Relaxed point defects in Ca14CdZnO16 (P4mm)

Each is one defect in a periodic cell, named by the atoms that it adds and removes. Nearby atoms may have rearranged, and its site needn't be the most stable one. Unless it was free, the lattice is the bulk crystal's, which may come from another functional.

O in place of one Ca atom (Ca27Cd2O33Zn2, charge -3, atomic moments summing to 0.9 μB), loosely relaxed in r2SCAN:
64
Lattice="0 0 -9.5647 0 9.502 -4.7824 9.502 0 -4.7824" pbc="T T T"
Ca 9.499 4.795 -16.758
O 9.48 7.108 -16.748
Cd 9.445 9.495 -16.74
Ca 7.123 4.769 -14.375
O 7.12 7.139 -14.356
Ca 4.75 7.16 -14.389
Ca 9.501 7.183 -14.357
Zn 4.814 4.471 -12.261
O 4.747 8.093 -12.335
O 7.123 0.024 -11.964
Ca 7.148 2.384 -11.965
O 4.755 2.541 -11.995
O 9.494 2.458 -11.967
O 2.295 4.71 -12.014
O 7.174 4.701 -12.025
Ca 9.498 4.795 -11.974
Ca 2.623 7.176 -11.955
Ca 6.874 7.189 -11.958
O 4.743 6.146 -11.483
O 4.754 0.146 -9.785
O 0.017 0.031 -9.566
O 9.486 0.032 -9.566
Ca 0.02 2.376 -9.575
O 2.386 2.407 -9.57
O 7.118 2.408 -9.569
Ca 9.486 2.377 -9.573
O 0.026 4.78 -9.581
Ca 2.496 4.803 -9.62
Ca 7.005 4.803 -9.62
O 9.467 4.78 -9.582
O 2.373 7.173 -9.562
O 7.125 7.172 -9.565
Ca 2.468 0.013 -9.46
Ca 7.039 0.013 -9.466
Ca 4.75 2.422 -9.482
Ca 4.748 7.159 -9.525
O 4.751 4.757 -9.143
O 2.165 0.062 -7.166
O 7.338 0.056 -7.168
Ca 2.409 2.39 -7.181
Ca 7.093 2.378 -7.18
Zn 4.773 4.674 -7.168
O 2.36 4.782 -7.16
O 7.114 4.782 -7.166
O 0.012 7.107 -7.182
Ca 2.389 7.132 -7.175
Ca 7.11 7.137 -7.179
Cd 0.061 9.497 -7.175
O 4.752 2.643 -7.136
O 4.75 7.164 -7.15
Ca 2.414 0.022 -4.87
Ca 7.091 0.022 -4.869
Ca 4.752 2.336 -4.894
O 2.369 2.39 -4.797
O 7.136 2.388 -4.796
Ca 2.388 4.769 -4.798
O 4.758 4.75 -4.804
O 2.379 7.139 -4.79
Ca -0.001 7.182 -4.793
O 4.753 0.052 -4.637
O 2.379 0.027 -2.403
Ca 4.748 0.048 -2.413
Ca 2.36 2.399 -2.401
O 0.004 2.457 -2.402

O in place of one Cd atom (Ca28CdO33Zn2, charge -2), loosely relaxed in r2SCAN:
64
Lattice="0 0 -9.5647 0 9.502 -4.7824 9.502 0 -4.7824" pbc="T T T"
O 9.443 6.897 -16.75
Ca 7.126 7.148 -16.744
O 6.923 9.5 -16.741
O 9.48 4.754 -14.358
O 7.098 7.121 -14.351
Ca 9.475 7.195 -14.427
O 4.737 9.501 -14.355
Ca 7.16 9.498 -14.422
Ca 9.47 2.321 -14.28
Ca 7.067 4.749 -14.345
Ca 4.725 7.093 -14.339
Ca 2.283 9.499 -14.349
O 9.442 9.498 -14.121
Ca 7.122 2.356 -11.962
O 4.716 2.483 -11.963
O 9.424 2.61 -11.968
O 2.466 4.759 -11.963
O 6.97 4.763 -11.967
Ca 9.479 4.798 -11.965
O 4.734 7.016 -11.966
Ca 2.284 7.149 -11.955
Ca 7.116 7.119 -11.963
O 9.481 7.065 -11.958
O 2.797 9.475 -12.042
Ca 4.907 9.499 -11.961
Cd 9.47 9.5 -11.943
Zn 4.749 4.758 -11.781
O 9.472 9.499 -9.751
Ca 9.477 2.299 -9.653
O 4.723 4.747 -9.714
O 2.345 2.361 -9.559
Ca 4.724 2.407 -9.554
O 7.098 2.371 -9.569
Ca 2.384 4.746 -9.56
Ca 7.069 4.742 -9.561
O 9.48 4.745 -9.574
O 2.353 7.131 -9.576
Ca 4.728 7.091 -9.567
O 7.099 7.119 -9.572
Ca 2.283 9.5 -9.597
Ca 9.47 7.176 -9.503
Ca 7.169 9.497 -9.49
O 7.089 -0.001 -7.167
Ca 2.28 2.332 -7.174
Ca 7.118 2.383 -7.181
O 9.485 2.432 -7.176
O 4.735 2.482 -7.181
O 2.455 4.74 -7.183
O 6.984 4.74 -7.186
Ca 9.475 4.699 -7.182
O 4.714 7.017 -7.187
Ca 2.35 7.114 -7.179
O 2.42 9.501 -7.174
Ca 4.702 9.501 -7.179
Zn 4.743 4.741 -7.004
O 1.356 0.089 -6.946
O 4.723 4.752 -4.945
O 4.737 0 -4.793
O 2.358 2.369 -4.788
Ca 4.728 2.411 -4.785
O 7.098 2.374 -4.791
Ca 2.385 4.746 -4.781
O 2.344 7.134 -4.776
Ca 2.351 2.385 -2.399

O in place of one Cd atom (Ca28CdO33Zn2, charge -4), relaxed in r2SCAN:
64
Lattice="0 0 -9.5647 0 9.502 -4.7824 9.502 0 -4.7824" pbc="T T T"
O 9.477 6.918 -16.72
Ca 7.135 7.134 -16.728
Ca 4.701 9.5 -16.701
O 6.922 9.475 -16.721
Ca 7.172 9.498 -14.421
Ca 7.091 4.725 -14.327
O 9.493 4.762 -14.331
Ca 4.729 7.087 -14.326
O 7.111 7.107 -14.344
O 4.765 9.489 -14.332
O 9.493 9.491 -14.263
Ca 2.191 9.5 -14.152
O 4.724 2.486 -11.952
O 2.491 4.723 -11.953
O 6.912 4.783 -11.958
O 4.784 6.915 -11.957
O 9.492 7.073 -12.011
O 7.077 9.49 -12.012
Ca 7.104 2.361 -11.93
Ca 0 4.695 -11.918
Ca 2.362 7.103 -11.93
Ca 7.139 7.138 -11.946
O 9.228 2.828 -11.757
O 2.83 9.228 -11.757
Zn 4.769 4.768 -11.745
O 9.343 9.339 -10.036
Ca 9.477 2.333 -9.627
O 2.449 2.445 -9.64
Ca 7.106 4.731 -9.554
O 4.754 4.751 -9.628
Ca 4.733 7.104 -9.552
Ca -0.001 7.171 -9.639
Ca 2.335 9.474 -9.628
Ca 4.723 2.393 -9.536
O 7.084 2.364 -9.519
Ca 2.397 4.72 -9.536
O 2.366 7.081 -9.52
O 7.096 7.095 -9.548
Ca 9.489 7.183 -9.478
Ca 7.186 9.489 -9.479
Ca 0.001 2.19 -9.369
O 0.839 0.841 -7.974
Ca 4.864 0.024 -7.166
Ca 2.217 2.216 -7.175
O 9.492 2.438 -7.204
O 4.754 2.474 -7.166
O 7.037 4.729 -7.171
O 2.476 4.753 -7.166
Ca 0.028 4.859 -7.165
O 4.729 7.036 -7.169
O 2.443 9.489 -7.206
Ca 7.148 2.361 -7.145
Ca 2.362 7.145 -7.147
Zn 4.684 4.682 -7.034
O 4.74 4.737 -4.975
O 2.361 2.358 -4.767
Ca 4.723 2.393 -4.772
O 7.084 2.36 -4.764
Ca 2.395 4.721 -4.773
O 2.362 7.082 -4.764
O 4.801 0.004 -4.73
O 0.006 4.799 -4.729
Cd 0.007 0.004 -2.538
Ca 2.351 2.349 -2.367

O in place of one Cd atom (Ca28CdO33Zn2, charge -3, atomic moments summing to 0.9 μB), loosely relaxed in r2SCAN:
64
Lattice="0 0 -9.5647 0 9.502 -4.7824 9.502 0 -4.7824" pbc="T T T"
O 9.484 6.902 -16.738
Ca 7.149 7.146 -16.741
O 6.904 9.482 -16.738
O 7.104 7.104 -14.355
Ca 9.486 7.165 -14.421
Ca 7.168 9.486 -14.422
Ca 7.092 4.723 -14.333
O 9.496 4.748 -14.35
Ca 4.722 7.09 -14.333
O 4.752 9.494 -14.349
O 9.457 9.454 -14.166
Ca 7.056 2.36 -11.953
O 4.705 2.474 -11.958
O 2.477 4.7 -11.958
O 6.923 4.771 -11.958
Ca 9.5 4.871 -11.957
O 4.774 6.919 -11.958
Ca 2.364 7.05 -11.953
Ca 7.125 7.121 -11.96
O 9.481 7.096 -11.965
Ca 4.873 9.501 -11.957
O 7.098 9.478 -11.965
O 9.225 2.788 -11.937
O 2.793 9.217 -11.935
Zn 4.774 4.773 -11.748
Ca 9.499 2.252 -9.755
O 9.441 9.438 -9.809
Ca 2.254 9.498 -9.756
O 4.742 4.739 -9.653
O 2.388 2.387 -9.568
Ca 4.733 2.388 -9.562
O 7.099 2.352 -9.562
Ca 2.391 4.732 -9.562
Ca 7.098 4.723 -9.558
O 2.353 7.097 -9.562
Ca 4.723 7.097 -9.558
O 7.102 7.102 -9.562
O 4.758 9.5 -9.563
Ca 9.485 7.162 -9.495
Ca 7.165 9.485 -9.495
Ca 2.218 0.005 -9.323
Ca 0.006 2.217 -9.328
O 0.885 0.879 -7.306
Ca 2.425 2.423 -7.165
Ca 7.164 2.351 -7.172
O 9.496 2.409 -7.202
O 4.777 2.455 -7.182
O 7.015 4.732 -7.181
Ca 9.492 4.668 -7.169
O 2.455 4.774 -7.182
O 4.735 7.014 -7.181
Ca 2.353 7.161 -7.171
O 2.411 9.493 -7.205
Ca 4.669 9.491 -7.169
Zn 4.768 4.768 -7.023
O 4.742 4.74 -4.977
O 2.38 2.379 -4.795
Ca 4.735 2.397 -4.772
O 7.102 2.352 -4.782
Ca 2.399 4.734 -4.773
O -0.001 4.754 -4.781
O 2.352 7.1 -4.781
Cd 0.01 0.008 -2.414
Ca 2.336 2.332 -2.388

O in place of one Zn atom (Ca28Cd2O33Zn, charge -2), loosely relaxed in r2SCAN:
64
Lattice="0 0 -9.5647 0 9.502 -4.7824 9.502 0 -4.7824" pbc="T T T"
Ca 7.176 4.751 -14.445
O 9.498 4.751 -14.383
Ca 4.739 7.033 -14.441
O 7.139 7.125 -14.375
Ca 2.38 9.498 -14.401
O 4.752 9.46 -14.378
Ca 7.123 9.497 -14.387
O 9.499 9.498 -14.391
O 4.315 4.678 -13.575
O 7.132 0.002 -11.991
O 4.785 2.304 -11.961
Ca 7.089 2.382 -11.991
O 9.483 2.377 -12.002
Ca 2.457 2.465 -12.017
Ca 9.438 4.746 -12.01
O 7.068 4.77 -12.005
Ca 2.42 7.049 -12.009
O 0.007 7.128 -12
O 4.799 7.093 -11.964
Ca 7.138 7.146 -11.992
O 9.494 7.124 -11.999
Ca 4.744 9.448 -11.994
Cd 0.009 9.496 -12
O 2.379 9.472 -12.008
O 7.127 9.497 -11.99
O 2.253 4.759 -11.941
Zn 5.021 4.933 -11.772
O 4.768 4.758 -9.868
Ca 0.02 2.359 -9.616
O 2.381 2.368 -9.612
Ca 4.752 2.423 -9.574
O 7.127 2.374 -9.596
Ca 9.489 2.352 -9.603
Ca 2.434 4.75 -9.581
O 9.46 4.751 -9.625
Ca 0.02 7.142 -9.618
O 2.383 7.134 -9.608
O 7.13 7.132 -9.595
Ca 9.493 7.147 -9.601
Ca 7.083 4.75 -9.518
Ca 4.753 7.088 -9.535
O 4.745 2.173 -7.232
Ca 2.436 2.429 -7.232
Ca 7.049 2.429 -7.204
O 2.161 4.749 -7.246
O 7.291 4.753 -7.219
Ca 2.428 7.068 -7.226
Ca 7.064 7.074 -7.201
O 4.749 7.296 -7.222
O 4.952 4.755 -5.384
O 2.354 2.369 -4.854
Ca 4.739 2.462 -4.857
Ca 2.307 4.749 -4.918
Ca 2.376 0.006 -4.832
O 4.753 0.004 -4.826
Ca 7.126 0.012 -4.813
O 7.134 2.38 -4.811
O 2.362 7.122 -4.842
Cd 0.018 0.018 -2.435
O 2.374 0.014 -2.444
Ca 4.744 0.031 -2.426
O 0.005 2.371 -2.437
Ca 0.025 4.744 -2.435
O 0 0 -0.044

O in place of one Zn atom (Ca28Cd2O33Zn, charge -4), loosely relaxed in r2SCAN:
64
Lattice="0 0 -9.5647 0 9.502 -4.7824 9.502 0 -4.7824" pbc="T T T"
Cd 9.488 9.492 -16.778
Ca 6.857 4.746 -14.488
Ca 4.747 6.83 -14.512
Ca 9.479 2.389 -14.39
O 9.492 4.75 -14.381
O 7.114 7.118 -14.389
Ca 9.476 7.112 -14.392
Ca 2.39 9.481 -14.387
O 4.748 9.476 -14.388
Ca 7.106 9.481 -14.386
O 4.709 4.741 -13.371
O 7.129 0.012 -11.991
Ca 2.442 2.442 -12
Ca 7.062 2.44 -11.995
O 9.483 2.361 -11.995
Ca 9.441 4.75 -11.998
Ca 0.08 4.751 -11.995
O 0.013 7.135 -11.992
Ca 2.441 7.062 -11.996
Ca 7.058 7.062 -11.994
O 9.484 7.137 -11.992
Ca 4.75 9.435 -12.001
O 2.357 9.482 -11.995
O 7.132 9.49 -11.991
O 4.752 2.307 -11.866
O 2.311 4.752 -11.86
O 7.196 4.751 -11.88
O 4.75 7.194 -11.872
Zn 4.733 4.746 -11.589
O 4.755 4.752 -9.729
O 9.5 0.001 -9.604
O 2.357 2.36 -9.598
O 7.134 2.361 -9.592
O 2.355 7.141 -9.596
O 7.131 7.135 -9.591
O 9.499 9.498 -9.603
Ca 4.745 2.4 -9.528
Ca 7.11 4.748 -9.547
Ca 2.404 4.75 -9.521
Ca 4.742 7.106 -9.535
O 4.725 2.111 -7.274
O 2.128 4.747 -7.257
O 7.431 4.742 -7.309
O 4.72 7.402 -7.286
Cd 9.492 0.004 -7.213
Ca 2.446 2.448 -7.228
Ca 7.008 2.495 -7.215
Ca 6.99 6.988 -7.214
Ca 2.451 7.051 -7.223
O 4.909 4.785 -6.115
Ca 4.754 2.672 -4.945
Ca 2.638 4.753 -4.936
Ca 2.39 0.019 -4.819
O 4.747 0.036 -4.829
Ca 7.104 0.011 -4.818
Ca 0.01 2.389 -4.816
O 2.385 2.392 -4.837
O 7.114 2.376 -4.825
O 0.054 4.749 -4.83
Ca 0.004 7.109 -4.814
O 2.378 7.11 -4.832
O 2.357 0.021 -2.43
Ca 4.749 0.068 -2.436
O 0.016 2.364 -2.43

O in place of one Zn atom (Ca28Cd2O33Zn, charge -1, atomic moments summing to 0.9 μB), loosely relaxed in r2SCAN:
64
Lattice="0 0 -9.5647 0 9.502 -4.7824 9.502 0 -4.7824" pbc="T T T"
Ca 7.198 4.749 -14.434
Ca 4.737 7.064 -14.442
O 7.127 7.115 -14.372
Ca 2.373 9.498 -14.395
O 4.753 9.463 -14.377
Ca 7.13 9.497 -14.385
O 9.5 9.498 -14.389
O 4.368 4.693 -13.624
O 7.122 0.008 -11.99
O 4.777 2.336 -11.971
Ca 7.111 2.378 -11.99
O 9.49 2.381 -12.001
Ca 9.442 4.746 -12.007
O 2.274 4.753 -11.985
O 7.055 4.768 -12.01
O 4.788 7.047 -11.964
O 0.005 7.124 -11.996
Ca 2.4 7.069 -12.004
Ca 7.151 7.15 -11.989
O 9.494 7.12 -11.997
Ca 4.744 9.441 -11.993
Cd 0.008 9.499 -11.997
O 2.384 9.471 -12.004
O 7.119 9.494 -11.99
Zn 5.019 4.931 -11.777
O 4.77 4.755 -9.886
Ca 9.486 2.348 -9.603
Ca 0.017 2.354 -9.613
O 2.382 2.374 -9.61
Ca 4.749 2.422 -9.564
O 7.12 2.377 -9.596
Ca 2.428 4.749 -9.577
O 0.006 4.751 -9.606
O 9.456 4.751 -9.623
Ca 0.017 7.148 -9.614
O 2.384 7.126 -9.607
O 7.122 7.128 -9.594
Ca 9.489 7.153 -9.599
Ca 7.088 4.75 -9.522
Ca 4.749 7.089 -9.533
O 4.75 2.17 -7.223
Ca 2.426 2.42 -7.226
Ca 7.068 2.414 -7.204
O 2.175 4.754 -7.237
O 7.283 4.757 -7.212
Ca 2.412 7.081 -7.221
Ca 7.087 7.093 -7.2
O 4.752 7.307 -7.213
O 4.951 4.753 -5.416
Ca 4.74 2.423 -4.867
Ca 2.276 4.748 -4.906
Ca 2.371 0.004 -4.828
O 4.753 0.001 -4.822
Ca 7.132 0.009 -4.814
O 2.362 2.378 -4.846
O 7.126 2.387 -4.809
O 2.368 7.115 -4.835
Cd 0.014 0.016 -2.433
O 2.378 0.014 -2.439
Ca 4.743 0.041 -2.425
O 0.002 2.377 -2.435
Ca 2.424 2.439 -2.447
Ca 0.022 4.746 -2.432
O -0.001 0.001 -0.041

O in place of one Zn atom (Ca28Cd2O33Zn, charge -3, atomic moments summing to 0.9 μB), loosely relaxed in r2SCAN:
64
Lattice="0 0 -9.5647 0 9.502 -4.7824 9.502 0 -4.7824" pbc="T T T"
Cd 9.495 9.496 -16.775
Ca 4.748 6.933 -14.464
Ca 9.489 2.379 -14.388
Ca 6.96 4.748 -14.442
O 9.47 4.75 -14.376
O 7.118 7.119 -14.38
Ca 9.488 7.12 -14.388
Ca 2.382 9.488 -14.387
O 4.749 9.466 -14.381
Ca 7.115 9.488 -14.386
O 4.664 4.727 -13.529
O 7.129 0.009 -11.992
Ca 2.431 2.433 -11.995
Ca 7.073 2.422 -11.988
O 9.484 2.366 -11.995
Ca 9.451 4.75 -11.991
O 0.01 7.131 -11.992
Ca 2.428 7.071 -11.992
Ca 7.075 7.079 -11.987
O 9.486 7.133 -11.992
Ca 4.749 9.447 -11.992
O 2.364 9.483 -11.996
O 7.13 9.491 -11.992
O 4.753 2.331 -11.901
O 2.325 4.753 -11.889
O 7.168 4.752 -11.922
O 4.753 7.168 -11.909
Zn 4.731 4.749 -11.698
O 4.753 4.752 -9.802
O 9.5 -0.001 -9.601
O 2.363 2.363 -9.595
O 7.134 2.365 -9.592
Ca 7.098 4.749 -9.553
O 2.363 7.137 -9.592
O 7.132 7.133 -9.591
O 9.5 9.5 -9.601
Ca 4.748 2.403 -9.541
Ca 2.404 4.75 -9.535
Ca 4.747 7.099 -9.546
O 4.738 2.15 -7.256
O 7.368 4.746 -7.276
O 4.736 7.359 -7.263
Cd 9.497 0.002 -7.21
Ca 2.433 2.432 -7.22
Ca 7.045 2.456 -7.211
O 2.16 4.748 -7.246
Ca 7.036 7.035 -7.209
Ca 2.435 7.065 -7.217
O 4.9 4.79 -5.983
Ca 4.75 2.567 -4.904
Ca 2.536 4.751 -4.901
Ca 2.382 0.013 -4.821
O 4.749 0.037 -4.82
Ca 7.115 0.009 -4.819
Ca 0.006 2.379 -4.818
O 2.38 2.384 -4.832
O 7.117 2.38 -4.819
O 0.041 4.749 -4.822
Ca 0.004 7.12 -4.817
O 2.379 7.115 -4.827
O 2.365 0.018 -2.431
Ca 4.749 0.058 -2.427
O 0.014 2.368 -2.429
Ca 0.058 4.75 -2.424

Ca in place of one O atom (Ca29Cd2O31Zn2, charge +2), relaxed in r2SCAN:
64
Lattice="0 0 -9.5647 0 9.502 -4.7824 9.502 0 -4.7824" pbc="T T T"
O 7.138 2.417 -14.363
Ca 7.319 4.781 -14.417
O 2.417 7.138 -14.364
O 7.141 7.141 -14.377
Ca 4.781 7.317 -14.422
Ca 4.995 4.996 -12.254
O 4.688 2.457 -12.065
O 2.456 4.689 -12.066
O 7.115 0.031 -11.991
Ca 7.141 2.388 -12.006
O 7.172 4.788 -12.043
Ca 9.476 4.774 -11.952
O 0.029 7.114 -11.991
Ca 2.388 7.141 -12.008
O 4.787 7.172 -12.044
Ca 7.202 7.202 -11.986
Ca 4.774 9.477 -11.953
Cd 9.458 9.457 -11.989
Zn 3.527 3.529 -10.948
O 4.696 4.697 -9.919
Ca 9.457 2.377 -9.685
O 2.468 2.468 -9.708
Ca 2.377 9.458 -9.685
Ca 2.379 0.026 -9.613
Ca 7.198 0.015 -9.611
O 4.781 0.062 -9.618
Ca 0.027 2.379 -9.612
O 7.16 2.399 -9.607
O 0.062 4.782 -9.62
Ca 7.09 4.776 -9.575
O 9.486 4.765 -9.581
Ca 4.776 7.091 -9.574
O 7.138 7.137 -9.608
Ca 0.015 7.198 -9.611
O 2.399 7.16 -9.609
O 4.765 9.487 -9.582
Ca 4.948 2.306 -9.33
Ca 2.305 4.949 -9.328
O 2.407 0.012 -7.255
O 0.011 2.407 -7.254
Cd 0.021 0.021 -7.233
O 7.123 0.026 -7.211
Ca 2.419 2.42 -7.218
Ca 7.139 2.404 -7.16
O 9.448 2.404 -7.231
O 7.1 4.782 -7.204
O 0.026 7.123 -7.211
Ca 2.406 7.138 -7.161
O 4.782 7.112 -7.206
Ca 7.148 7.151 -7.221
O 2.402 9.449 -7.231
O 4.771 2.284 -7.149
O 2.277 4.77 -7.149
Zn 4.969 4.951 -6.532
Ca 4.758 2.309 -4.881
O 2.372 2.372 -4.905
Ca 2.311 4.758 -4.882
O 0.032 0.033 -4.819
Ca 7.165 0.015 -4.807
Ca 0.015 7.166 -4.807
Ca 2.102 2.104 -2.725
Ca 4.762 0.028 -2.441
Ca 0.027 4.763 -2.442
O 0.033 0.033 -0.054

Ca in place of one O atom (Ca29Cd2O31Zn2, charge +4), loosely relaxed in r2SCAN:
64
Lattice="0 0 -9.5647 0 9.502 -4.7824 9.502 0 -4.7824" pbc="T T T"
O 7.075 9.442 -16.721
Cd 9.49 9.492 -16.745
Ca 4.749 7.584 -14.717
Ca 7.319 4.687 -14.447
O 9.49 9.476 -14.352
O 7.097 2.392 -14.334
O 2.587 6.981 -14.327
O 6.91 6.977 -14.325
Ca 4.757 5.629 -13.141
O 2.963 4.728 -12.08
O 6.54 4.727 -12.079
Ca 7.134 2.318 -11.957
O 9.471 2.425 -11.963
O 0.026 7.058 -11.976
O 9.48 7.053 -11.976
O 4.752 7.334 -11.979
O 4.752 2.286 -11.927
Ca 2.365 7.206 -11.949
Ca 7.14 7.203 -11.945
Zn 4.753 4.067 -11.266
Ca 2.328 0.038 -9.56
Ca 7.174 0.038 -9.558
O 4.751 0.14 -9.562
Ca 0.023 2.32 -9.571
Ca 9.478 2.321 -9.57
O 2.394 2.392 -9.568
O 7.108 2.39 -9.568
O 0.033 4.744 -9.594
Ca 2.381 4.748 -9.565
O 9.477 4.744 -9.601
Ca 0.003 7.146 -9.587
O 2.366 7.099 -9.597
Ca 4.752 7.1 -9.621
O 7.135 7.101 -9.595
Ca 9.495 7.145 -9.585
Ca 2.332 9.483 -9.572
Ca 7.17 9.484 -9.57
O 4.749 4.703 -9.459
Ca 7.118 4.747 -9.542
Ca 4.752 2.314 -9.346
Zn 4.682 4.748 -7.422
O 4.746 6.83 -7.254
O 2.395 0.033 -7.186
O 7.108 0.033 -7.182
Ca 2.341 2.381 -7.16
Ca 7.159 2.392 -7.16
Ca 0.044 4.738 -7.213
O 2.409 4.738 -7.184
O 7.141 4.737 -7.18
Ca 9.468 4.738 -7.212
Ca 2.355 7.085 -7.226
Ca 7.141 7.071 -7.223
O 2.429 9.444 -7.16
Cd 0.008 9.496 -7.18
Ca 4.753 0.051 -7.146
O 4.747 2.702 -7.046
Ca 2.189 4.688 -4.875
O 4.751 0.006 -4.788
Ca 4.751 2.251 -4.772
O 2.404 2.393 -4.771
O 0.013 9.476 -4.79
Ca 4.753 0.055 -2.48
Ca 2.37 2.314 -2.394
O 0.037 2.422 -2.398

Ca in place of one O atom (Ca29Cd2O31Zn2, charge -2, atomic moments summing to 2.1 μB), loosely relaxed in r2SCAN:
64
Lattice="0 0 -9.5647 0 9.502 -4.7824 9.502 0 -4.7824" pbc="T T T"
O 9.483 7.046 -16.759
O 7.046 9.48 -16.757
Cd 9.265 9.268 -16.551
Ca 9.355 2.504 -14.572
Ca 2.505 9.355 -14.569
Ca 7.048 4.768 -14.361
O 9.404 4.815 -14.436
Ca 4.769 7.05 -14.367
O 7.128 7.126 -14.395
O 4.817 9.401 -14.435
Ca 7.121 9.5 -14.325
O 4.729 4.73 -13.969
Ca 7.082 2.391 -11.971
Ca 9.484 4.724 -12.019
O 7.085 4.767 -12.003
Zn 4.838 4.89 -11.969
Ca 2.382 7.088 -11.973
O 4.764 7.082 -12.003
Ca 7.135 7.13 -11.991
O 9.462 7.056 -12.001
Ca 4.728 9.48 -12.017
O 7.06 9.458 -12.001
O 4.753 2.278 -11.939
O 9.321 2.454 -11.906
O 2.294 4.756 -11.94
O 2.458 9.324 -11.91
O 4.773 4.775 -9.952
Ca 7.122 4.757 -9.661
Ca 4.759 7.123 -9.656
Ca 4.815 2.399 -9.591
O 7.137 2.376 -9.593
Ca 2.4 4.814 -9.587
O 9.476 4.792 -9.59
O 2.378 7.136 -9.595
O 7.142 7.141 -9.599
O 4.795 9.472 -9.59
Ca 0 7.119 -9.544
O 0.033 0.033 -9.223
Ca 1.468 1.472 -8.13
Zn 5.03 5.026 -7.369
O 9.488 2.547 -7.302
O 2.549 9.482 -7.302
Ca 7.147 2.365 -7.238
O 7.088 4.803 -7.242
Ca 9.481 4.794 -7.235
Ca 2.363 7.147 -7.239
O 4.806 7.082 -7.241
Ca 7.133 7.129 -7.219
Ca 4.796 9.476 -7.234
O 5.001 2.159 -7.075
O 2.167 4.998 -7.08
Ca 3.049 3.04 -6.98
O 0.007 0.004 -4.774
Ca 2.391 0.025 -4.847
Ca 7.17 0.014 -4.841
Ca 0.026 2.388 -4.845
O 2.421 2.417 -4.821
O 7.114 2.397 -4.803
O 2.398 7.113 -4.803
Ca 0.014 7.169 -4.841
Ca 4.821 2.382 -4.714
Ca 2.383 4.819 -4.72
Ca 2.406 2.401 -2.469
Cd 0.046 0.044 -2.35

Ca in place of one O atom (Ca29Cd2O31Zn2, charge -4, atomic moments summing to 1 μB), relaxed in r2SCAN:
64
Lattice="0 0 -9.5647 0 9.502 -4.7824 9.502 0 -4.7824" pbc="T T T"
O 9.343 9.429 -18.641
Ca 9.492 4.82 -16.741
Ca 7.159 7.113 -16.727
O 9.493 7.077 -16.7
Ca 9.467 2.311 -14.355
Ca 7.079 4.734 -14.369
O 9.492 4.737 -14.374
O 7.11 7.101 -14.362
O 4.804 9.305 -14.372
Ca 4.713 7.073 -14.328
Ca 9.466 7.135 -14.3
Ca 2.036 9.331 -14.152
O 4.717 4.749 -14.079
O 4.775 2.39 -12.082
Zn 4.688 4.67 -12.087
O 7.126 4.72 -12.007
Ca 9.442 4.693 -12.003
O 2.32 4.797 -12.029
O 9.391 6.899 -12.014
Ca 7.062 7.104 -11.997
O 4.69 7.174 -12.01
Ca 4.659 9.488 -12.027
O 6.927 9.469 -11.994
O 7.072 0.003 -11.906
Ca 7.06 2.385 -11.938
O 9.465 2.411 -11.936
Ca 2.359 7.092 -11.934
O 2.343 9.433 -11.838
Cd 9.445 0.01 -11.737
Ca 3.65 1.427 -10.456
O 4.798 4.911 -10.196
Ca 4.729 7.08 -9.658
Ca 9.423 2.391 -9.58
Ca 2.408 4.806 -9.578
Ca 7.107 4.816 -9.613
O 9.447 4.781 -9.592
O 7.094 7.137 -9.572
Ca 9.429 7.138 -9.625
O 4.764 9.446 -9.602
Ca 7.144 9.497 -9.647
Ca 7.074 0.013 -9.517
O 9.462 0.01 -9.537
O 7.088 2.42 -9.542
O 2.35 7.143 -9.543
Ca 4.9 3.016 -8.991
Ca 4.899 9.354 -7.357
O 9.412 2.632 -7.301
Zn 4.704 5.096 -7.256
O 7.246 4.795 -7.161
Ca 2.294 7.169 -7.165
Ca 2.395 2.399 -7.127
Ca 7.143 2.367 -7.125
O 2.162 4.8 -7.13
O 4.75 7.153 -7.141
O 4.808 2.166 -6.966
O 2.313 2.387 -4.824
Ca 4.734 2.402 -4.792
O 7.122 2.363 -4.774
Ca 2.355 4.772 -4.837
O 2.31 7.079 -4.785
Ca 2.361 0.006 -4.741
Ca 2.16 2.494 -2.567
O 2.723 0.041 -2.465
Cd 0.061 0.037 -2.244

Ca in place of one O atom (Ca29Cd2O31Zn2, charge +3, atomic moments summing to 0.3 μB), loosely relaxed in r2SCAN:
64
Lattice="0 0 -9.5647 0 9.502 -4.7824 9.502 0 -4.7824" pbc="T T T"
O 7.119 2.428 -14.361
Ca 7.272 4.78 -14.431
O 2.427 7.119 -14.362
O 7.121 7.122 -14.386
Ca 4.779 7.273 -14.431
Ca 5 5 -12.139
O 7.104 0.022 -11.99
Ca 7.159 2.388 -12.002
O 4.696 2.466 -12.01
O 2.466 4.697 -12.01
O 7.183 4.79 -12.032
Ca 9.495 4.776 -11.952
O 0.022 7.105 -11.99
Ca 2.388 7.16 -12.002
O 4.79 7.184 -12.032
Ca 7.208 7.209 -11.989
Ca 4.775 9.495 -11.953
Cd 9.459 9.46 -11.985
Zn 3.514 3.514 -10.89
O 4.686 4.686 -9.79
Ca 9.466 2.372 -9.676
O 2.456 2.456 -9.681
Ca 2.372 9.466 -9.676
Ca 2.379 0.02 -9.607
O 4.784 0.029 -9.61
Ca 7.203 0.002 -9.613
Ca 0.02 2.379 -9.607
O 7.169 2.395 -9.605
O 0.029 4.784 -9.61
Ca 7.126 4.772 -9.59
Ca 4.771 7.126 -9.59
O 7.132 7.133 -9.608
Ca 0.002 7.203 -9.613
O 2.395 7.169 -9.605
Ca 4.97 2.27 -9.342
Ca 2.27 4.97 -9.341
Cd 0.023 0.024 -7.231
O 2.423 0.028 -7.248
O 7.113 0.039 -7.211
O 0.027 2.422 -7.248
Ca 2.413 2.415 -7.216
Ca 7.157 2.396 -7.16
O 9.451 2.42 -7.224
O 6.969 4.769 -7.217
O 4.769 6.967 -7.217
O 0.038 7.114 -7.212
Ca 2.395 7.156 -7.16
Ca 7.151 7.151 -7.224
O 2.42 9.451 -7.224
O 4.776 2.459 -7.136
O 2.451 4.776 -7.136
Zn 4.877 4.874 -7.139
O 2.389 2.389 -4.891
O 0.033 0.034 -4.814
O 4.766 0.005 -4.795
Ca 7.17 0.015 -4.805
Ca 4.759 2.315 -4.847
O 0.004 4.766 -4.794
Ca 2.315 4.759 -4.847
Ca 0.014 7.171 -4.805
Ca 2.107 2.107 -2.711
Ca 4.764 0.034 -2.43
Ca 0.034 4.765 -2.43
O 0.032 0.033 -0.051
